Relaxed structures from a DFT study of P on Ga's site at the As core of the 90° Shockley partial in GaAs (F-43m)

They can include metastable forms and reference structures, such as a clean host or a free molecule. Learned potentials proposed many of the starting structures, and made any amorphous part.

The defect in the dipole's cell (As288Ga287P, charge -1, net moment 1 μB), relaxed in r2SCAN:
576
Lattice="19.6274 -19.6999 0.0151 21.968 19.6999 -0.0305 0 0 16.0337" pbc="T T T"
As 22.624 -13.535 0.008
Ga 18.002 -12.709 0.007
Ga 24.906 -12.67 0.004
As 10.968 -10.282 0.011
As 17.974 -10.248 0.008
As 24.881 -10.226 0.008
Ga 20.295 -9.427 0.011
As 20.334 -6.968 0.017
As 27.209 -6.973 0.012
Ga 29.511 -6.181 0.017
Ga 8.596 -6.123 0.012
Ga 15.701 -6.146 0.005
Ga 22.654 -6.138 0.017
As 8.505 -3.665 0.014
As 15.83 -3.689 0.005
As 22.781 -3.672 0.028
As 29.562 -3.728 -0.005
Ga 3.816 -2.868 0.004
Ga 18.192 -2.872 0.017
Ga 25.117 -2.858 0.026
As 18.527 -0.427 0.02
Ga 1.115 0.416 0.007
Ga 20.848 0.423 0.018
As 21.126 2.871 0.02
As 14.352 3.001 0
Ga 30.584 3.522 0.04
Ga 16.634 3.749 0.013
Ga 23.453 3.709 0.028
As 30.567 6.037 0.004
As 16.706 6.183 0.01
As 23.574 6.162 0.013
Ga 32.919 6.917 -0.02
Ga 18.998 6.991 0.006
Ga 25.909 6.961 0.013
As 12.13 9.42 -0.011
As 19.022 9.437 -0.003
As 25.947 9.424 -0.002
Ga 14.435 10.193 0.01
Ga 28.273 10.247 0.001
Ga 21.319 10.264 -0.008
As 14.417 12.623 0.028
As 21.284 12.718 -0.023
As 28.249 12.714 -0.014
Ga 23.586 13.541 -0.022
Ga 31.875 -3.032 0.138
As 3.455 -0.416 0.07
As 25.368 -0.347 0.124
Ga 7.908 0.398 0.058
As 28.074 2.724 0.056
Ga 13.879 0.619 0.282
As 32.413 -0.635 0.522
Ga 11.637 0.61 1.312
As 34.681 -0.618 1.687
Ga 12.177 -6.057 1.942
As 12.239 -3.573 1.855
As 10.963 2.933 1.902
As 16.983 -16.818 1.992
Ga 19.286 -15.984 2.005
As 19.171 -13.531 2.008
As 26.045 -13.5 1.992
Ga 14.469 -12.747 2.004
Ga 21.477 -12.711 2.011
As 14.465 -10.266 2.004
As 21.443 -10.255 2.013
As 28.305 -10.246 1.995
Ga 30.612 -9.489 2.004
Ga 9.813 -9.405 2.019
Ga 16.801 -9.435 2.014
Ga 23.745 -9.424 2.016
As 30.604 -7.062 2.009
As 16.841 -6.967 2.024
As 23.774 -6.972 2.021
As 9.828 -6.909 2.01
Ga 19.179 -6.153 2.023
Ga 26.08 -6.163 2.016
As 5.03 -3.674 2.017
As 19.304 -3.694 2.036
As 26.171 -3.705 2.036
Ga 35.118 -3.027 1.954
Ga 21.643 -2.861 2.035
Ga 28.471 -2.903 1.989
Ga 14.682 -2.813 1.988
As 28.693 -0.393 1.972
Ga 17.491 0.407 2.05
Ga 39.298 0.43 1.952
As 4.237 2.873 1.996
As 17.707 2.864 2.018
Ga 34.163 3.572 1.974
Ga 20.008 3.698 2.028
Ga 6.49 3.759 1.961
Ga 13.205 3.821 1.977
As 27.077 6.118 2.012
As 34.098 6.069 1.979
As 13.266 6.24 2.006
As 20.122 6.153 2.013
Ga 29.43 6.913 2.026
Ga 8.701 7.022 1.951
Ga 15.572 6.981 2.014
Ga 22.429 6.988 2.017
As 15.582 9.414 2.016
As 22.471 9.445 2.001
As 29.461 9.408 2.001
Ga 17.871 10.237 2.002
Ga 24.788 10.265 1.999
As 17.838 12.683 1.987
As 24.765 12.727 1.986
Ga 20.121 13.521 1.982
Ga 27.083 13.564 1.992
As 20.017 15.973 1.961
Ga 22.294 16.813 1.965
As 21.979 19.272 1.973
Ga 32.905 -6.327 2.067
As 32.89 -3.913 2.134
Ga 7.349 -2.793 2.06
As 15.202 -0.402 2.07
As 21.902 -0.407 2.055
Ga 4.652 0.424 2.06
Ga 24.216 0.466 2.121
As 31.713 2.78 2.094
As 24.581 2.894 2.051
Ga 26.956 3.647 2.082
As 7.035 -0.339 2.203
Ga 31.082 0.402 2.261
As 11.752 -0.363 3.64
Ga 35.709 0.4 3.814
Ga 11.192 -2.753 3.916
As 38.097 -0.431 3.881
Ga 9.853 3.808 3.93
As 9.843 6.24 3.947
As 20.441 -16.823 4.008
Ga 22.732 -15.991 4.018
As 15.673 -13.548 4.004
As 22.621 -13.54 4.015
Ga 17.997 -12.72 4.01
Ga 24.911 -12.711 4.012
As 10.979 -10.27 4.018
As 17.971 -10.261 4.014
As 24.871 -10.264 4.016
Ga 27.166 -9.457 4.006
Ga 13.302 -9.393 4.001
Ga 20.291 -9.44 4.017
As 20.33 -6.982 4.022
As 27.166 -7.021 4.021
As 13.322 -6.904 3.983
Ga 29.464 -6.26 4.002
Ga 22.644 -6.15 4.026
Ga 15.679 -6.113 4.026
Ga 8.675 -6.008 4.021
As 29.477 -3.836 4
As 36.243 -3.766 3.985
As 22.762 -3.695 4.033
As 15.773 -3.647 4.041
As 8.702 -3.499 4.027
Ga 3.792 -2.88 4.009
Ga 18.155 -2.854 4.038
Ga 25.077 -2.866 4.046
As 3.452 -0.423 4.013
Ga 1.137 0.421 3.986
As 35.413 2.844 3.964
As 14.278 2.868 3.966
As 21.13 2.873 4.037
As 7.57 3.001 3.991
Ga 16.574 3.677 4.016
Ga 37.748 3.692 3.958
As 16.68 6.13 4.015
As 23.583 6.178 4.025
Ga 32.935 6.935 3.995
Ga 12.134 7.024 4.007
Ga 18.977 6.958 4.016
Ga 25.921 6.982 4.016
As 19.012 9.409 4.002
As 12.128 9.451 4.008
As 25.969 9.452 4
Ga 14.441 10.193 4.027
Ga 21.309 10.248 4.004
Ga 28.302 10.289 3.999
As 14.427 12.619 4.047
As 21.277 12.703 3.988
As 28.309 12.776 3.989
Ga 16.69 13.484 3.992
Ga 23.578 13.528 3.987
As 23.466 15.983 3.973
Ga 18.858 16.816 3.951
Ga 31.743 -3.033 4.107
As 18.483 -0.409 4.109
As 25.348 -0.415 4.071
Ga 14.05 0.394 4.059
Ga 20.815 0.424 4.085
Ga 27.67 0.395 4.085
As 28.137 2.829 4.075
Ga 30.563 3.593 4.108
Ga 23.453 3.723 4.058
As 30.592 6.083 4.056
Ga 8.073 0.612 4.289
As 31.302 -0.663 4.455
Ga 10.309 0.603 5.332
As 28.918 -0.524 5.947
As 34.842 -0.479 5.875
Ga 39.254 0.415 5.907
As 10.935 2.928 5.911
As 16.958 -16.828 5.997
Ga 19.27 -15.998 6.01
As 19.161 -13.541 6.017
As 26.044 -13.497 6.03
Ga 14.502 -12.711 6.008
Ga 21.469 -12.72 6.021
As 21.434 -10.264 6.024
As 14.482 -10.241 6.001
As 28.309 -10.248 6.009
Ga 30.608 -9.46 6.023
Ga 9.817 -9.399 6.022
Ga 16.814 -9.427 6.016
Ga 23.736 -9.432 6.019
As 16.853 -6.968 6.016
As 23.763 -6.983 6.03
As 30.599 -7.029 6.021
As 9.829 -6.907 6.024
Ga 19.187 -6.155 6.026
Ga 26.068 -6.173 6.028
Ga 12.175 -6.056 6.008
As 5.006 -3.704 6.006
As 19.313 -3.7 6.028
As 26.156 -3.729 6.044
As 12.228 -3.569 6.009
Ga 21.648 -2.865 6.04
Ga 28.443 -2.902 5.997
Ga 35.087 -2.943 5.972
Ga 7.311 -2.814 6.01
Ga 4.477 0.415 6.05
As 4.234 2.878 6.01
As 17.683 2.861 6.032
As 24.609 2.882 6.047
Ga 13.225 3.717 5.979
Ga 19.998 3.687 6.037
Ga 34.215 3.669 6.006
Ga 6.497 3.761 6.021
As 20.117 6.146 6.024
As 34.149 6.138 5.995
As 13.252 6.166 5.996
As 27.071 6.162 6.029
Ga 8.708 7.013 5.969
Ga 15.554 6.952 6.018
Ga 22.427 6.982 6.028
Ga 29.418 6.965 6.036
As 15.579 9.389 6.023
As 22.468 9.438 6.011
As 29.457 9.443 6.012
Ga 17.869 10.22 6.004
Ga 24.785 10.253 6.006
As 17.844 12.665 5.985
As 24.756 12.712 5.992
Ga 20.12 13.528 5.986
Ga 27.072 13.541 5.988
As 20.017 15.985 5.962
Ga 22.297 16.823 5.973
As 21.983 19.284 5.953
Ga 32.901 -6.28 6.053
As 32.871 -3.852 6.086
Ga 14.638 -2.784 6.07
As 6.755 -0.403 6.093
As 21.959 -0.417 6.058
Ga 17.305 0.417 6.108
Ga 24.274 0.435 6.078
As 31.892 2.79 6.101
Ga 26.971 3.702 6.055
As 14.915 -0.333 6.217
Ga 32.57 0.391 6.239
As 10.201 -0.386 7.641
Ga 10.816 -2.775 7.915
As 38.24 -0.439 7.948
Ga 27.765 0.388 7.943
Ga 35.942 0.384 7.856
Ga 9.868 3.777 7.932
As 20.431 -16.826 8.017
Ga 22.721 -15.994 8.024
As 15.678 -13.535 8.016
As 22.623 -13.536 8.025
Ga 17.999 -12.712 8.024
Ga 24.905 -12.672 8.021
As 10.979 -10.261 8.029
As 17.969 -10.251 8.026
As 24.879 -10.229 8.025
Ga 13.312 -9.421 8.01
Ga 20.289 -9.434 8.029
Ga 27.182 -9.424 8.013
As 20.324 -6.977 8.035
As 27.204 -6.979 8.029
As 13.355 -6.947 7.991
Ga 22.641 -6.15 8.037
Ga 29.509 -6.186 8.03
Ga 8.598 -6.119 8.029
Ga 15.705 -6.142 8.025
As 36.246 -3.798 7.955
As 8.506 -3.661 8.031
As 15.832 -3.685 8.025
As 22.76 -3.695 8.047
As 29.554 -3.739 8.013
Ga 3.817 -2.868 8.021
Ga 18.194 -2.87 8.04
Ga 25.077 -2.861 8.045
As 18.532 -0.426 8.047
Ga 1.116 0.415 8.024
As 28.152 2.836 8.027
As 35.441 2.82 7.989
As 7.626 2.881 8.001
As 21.136 2.868 8.041
As 14.35 3.002 8.018
Ga 16.632 3.75 8.033
Ga 23.469 3.702 8.05
Ga 37.749 3.706 7.984
As 30.595 6.086 8.024
As 9.836 6.212 7.968
As 16.707 6.183 8.028
As 23.58 6.16 8.033
Ga 32.931 6.946 8
Ga 12.133 6.992 7.995
Ga 18.999 6.991 8.025
Ga 25.91 6.975 8.037
As 12.127 9.423 8
As 19.023 9.437 8.015
As 25.948 9.435 8.019
Ga 14.433 10.194 8.022
Ga 21.319 10.267 8.012
Ga 28.275 10.255 8.02
As 14.414 12.625 8.035
As 21.284 12.72 7.995
As 28.25 12.72 8.003
Ga 16.692 13.462 7.982
Ga 23.589 13.538 7.997
As 23.482 15.995 7.981
Ga 18.862 16.797 7.967
Ga 31.867 -3.03 8.145
As 3.457 -0.416 8.087
As 25.401 -0.417 8.052
Ga 7.91 0.399 8.075
Ga 20.856 0.418 8.056
Ga 30.563 3.591 8.065
Ga 13.881 0.619 8.305
As 32.417 -0.637 8.543
Ga 11.638 0.611 9.332
As 34.688 -0.621 9.692
As 12.242 -3.569 9.873
As 10.962 2.933 9.919
As 16.981 -16.818 10.008
Ga 19.284 -15.985 10.022
As 19.17 -13.532 10.025
As 26.044 -13.5 10.01
Ga 14.468 -12.748 10.022
Ga 21.476 -12.71 10.028
As 14.467 -10.265 10.022
As 21.443 -10.255 10.03
As 28.303 -10.245 10.015
Ga 30.612 -9.493 10.02
Ga 9.817 -9.396 10.038
Ga 16.802 -9.434 10.033
Ga 23.745 -9.421 10.033
As 30.603 -7.068 10.024
As 16.843 -6.966 10.043
As 23.778 -6.97 10.037
As 9.831 -6.902 10.028
Ga 19.182 -6.152 10.043
Ga 12.18 -6.052 9.96
Ga 26.084 -6.15 10.033
As 5.03 -3.674 10.035
As 26.188 -3.698 10.042
Ga 35.121 -3.031 9.964
Ga 28.503 -2.902 10.03
Ga 14.685 -2.81 10.008
As 28.766 -0.448 9.991
Ga 39.295 0.43 9.962
As 4.237 2.873 10.013
As 17.709 2.864 10.036
As 24.63 2.874 10.048
Ga 34.142 3.565 9.99
Ga 20.011 3.696 10.043
Ga 6.49 3.759 9.979
Ga 13.203 3.824 9.994
As 27.085 6.135 10.035
As 34.1 6.068 9.994
As 13.264 6.243 10.022
As 20.125 6.152 10.031
Ga 29.437 6.93 10.042
Ga 8.7 7.023 9.969
Ga 15.57 6.984 10.03
Ga 22.433 6.987 10.033
As 15.58 9.417 10.031
As 22.472 9.444 10.019
As 29.465 9.421 10.021
Ga 17.869 10.239 10.017
Ga 24.79 10.262 10.024
As 17.836 12.685 10.001
As 24.766 12.725 10.008
Ga 20.119 13.522 9.998
Ga 27.083 13.564 10.011
As 20.015 15.974 9.975
Ga 22.293 16.813 9.982
As 21.977 19.271 9.988
Ga 32.905 -6.335 10.077
As 32.896 -3.922 10.133
As 19.311 -3.693 10.057
Ga 21.652 -2.857 10.055
Ga 7.349 -2.793 10.078
As 15.207 -0.4 10.093
As 21.962 -0.409 10.074
Ga 4.652 0.424 10.078
Ga 17.498 0.407 10.075
Ga 24.318 0.426 10.075
As 31.703 2.764 10.098
Ga 27.008 3.665 10.052
As 7.035 -0.338 10.22
Ga 31.068 0.37 10.281
As 11.751 -0.363 11.659
Ga 35.712 0.399 11.828
Ga 11.191 -2.754 11.934
As 38.099 -0.431 11.894
Ga 9.852 3.807 11.947
As 20.441 -16.822 12.025
Ga 22.732 -15.991 12.035
As 15.673 -13.548 12.021
As 22.621 -13.538 12.032
Ga 17.997 -12.719 12.028
Ga 24.911 -12.71 12.03
As 10.981 -10.27 12.034
As 17.974 -10.259 12.031
As 24.87 -10.261 12.034
Ga 27.163 -9.452 12.027
Ga 13.303 -9.392 12.018
Ga 20.295 -9.436 12.035
As 20.339 -6.978 12.04
As 27.166 -7.015 12.04
As 13.324 -6.902 12
Ga 29.472 -6.286 12.03
Ga 15.681 -6.112 12.044
Ga 22.655 -6.142 12.042
Ga 8.674 -6.009 12.04
As 29.496 -3.875 12.021
As 36.242 -3.769 12
As 22.788 -3.688 12.05
As 8.701 -3.5 12.045
Ga 3.79 -2.88 12.027
As 3.45 -0.423 12.03
Ga 1.134 0.422 12.002
As 35.409 2.843 11.975
As 14.277 2.871 11.982
As 21.141 2.871 12.046
As 7.57 3.001 12.009
Ga 16.573 3.68 12.031
Ga 23.469 3.709 12.035
Ga 37.746 3.691 11.974
As 16.678 6.133 12.031
As 9.843 6.239 11.964
As 23.589 6.166 12.036
Ga 32.937 6.935 12.008
Ga 12.133 7.024 12.024
Ga 18.976 6.96 12.03
Ga 25.93 6.964 12.042
As 19.01 9.411 12.018
As 25.972 9.439 12.027
As 12.127 9.45 12.026
Ga 14.44 10.193 12.043
Ga 21.307 10.249 12.02
Ga 28.302 10.287 12.019
As 21.275 12.704 12.004
As 28.309 12.775 12.009
Ga 16.689 13.483 12.007
Ga 23.576 13.528 12.005
As 23.463 15.983 11.99
Ga 18.856 16.815 11.967
As 15.778 -3.645 12.06
Ga 31.757 -3.084 12.116
Ga 18.162 -2.852 12.056
Ga 25.11 -2.854 12.056
As 18.512 -0.408 12.127
As 25.45 -0.412 12.081
Ga 27.82 0.343 12.094
Ga 14.047 0.396 12.076
Ga 20.858 0.418 12.093
As 28.157 2.808 12.066
Ga 30.565 3.588 12.111
As 30.598 6.08 12.067
As 14.426 12.618 12.062
Ga 8.072 0.612 12.307
As 31.354 -0.707 12.468
Ga 10.307 0.602 13.35
As 29.288 -0.456 13.912
As 34.873 -0.483 13.901
Ga 39.251 0.416 13.925
As 10.935 2.927 13.928
As 16.959 -16.826 14.013
Ga 19.272 -15.995 14.026
As 19.165 -13.537 14.034
As 26.044 -13.497 14.047
Ga 14.501 -12.713 14.026
Ga 21.474 -12.712 14.038
As 21.444 -10.252 14.041
As 14.482 -10.243 14.018
As 28.31 -10.249 14.026
Ga 30.612 -9.467 14.047
Ga 9.813 -9.408 14.039
Ga 16.815 -9.427 14.033
Ga 23.748 -9.413 14.037
As 16.857 -6.967 14.033
As 23.789 -6.956 14.047
As 30.607 -7.038 14.05
As 9.827 -6.913 14.041
Ga 19.193 -6.152 14.041
Ga 12.173 -6.06 14.025
Ga 26.098 -6.126 14.049
As 5.004 -3.705 14.023
As 19.325 -3.697 14.045
As 12.227 -3.572 14.026
Ga 21.664 -2.863 14.05
Ga 35.096 -2.947 13.993
Ga 7.309 -2.815 14.027
Ga 28.548 -2.818 13.99
As 4.233 2.879 14.027
As 17.685 2.861 14.044
Ga 26.96 3.632 14.038
Ga 13.225 3.717 13.995
Ga 20 3.688 14.042
Ga 34.216 3.661 14.023
Ga 6.496 3.761 14.038
As 20.116 6.146 14.036
As 34.147 6.13 14.009
As 13.252 6.167 14.013
Ga 29.417 6.945 14.046
Ga 8.708 7.013 13.986
Ga 15.553 6.953 14.034
Ga 22.427 6.976 14.035
As 15.578 9.391 14.041
As 22.467 9.433 14.024
As 29.454 9.428 14.03
Ga 17.868 10.221 14.02
Ga 24.784 10.25 14.023
As 17.842 12.666 14.003
As 24.754 12.71 14.009
Ga 20.118 13.528 14.003
Ga 27.07 13.54 14.006
As 20.014 15.986 13.979
Ga 22.294 16.825 13.99
As 21.981 19.285 13.969
Ga 32.909 -6.287 14.078
As 32.882 -3.863 14.113
As 26.234 -3.662 14.057
Ga 14.637 -2.784 14.084
As 6.753 -0.404 14.11
As 22.005 -0.417 14.082
Ga 4.476 0.415 14.066
Ga 17.309 0.417 14.113
Ga 24.332 0.446 14.058
As 31.897 2.758 14.101
As 24.593 2.887 14.054
As 27.08 6.11 14.06
As 14.918 -0.333 14.229
Ga 32.597 0.361 14.251
As 10.198 -0.389 15.658
Ga 10.814 -2.777 15.931
Ga 35.948 0.381 15.89
Ga 9.868 3.776 15.948
As 20.431 -16.825 16.034
Ga 22.722 -15.993 16.04
As 15.68 -13.534 16.033
Ga 13.305 -9.432 16.026
Ga 27.184 -9.421 16.028
As 13.35 -6.955 16.007
As 36.247 -3.799 15.981
As 38.246 -0.439 15.971
P 27.674 0.328 16.014
As 35.446 2.817 16.005
As 7.626 2.881 16.017
Ga 37.754 3.707 16.001
As 9.838 6.21 15.985
Ga 12.134 6.989 16.015
Ga 16.694 13.461 16.003
As 23.48 15.996 15.996
Ga 18.863 16.796 15.988
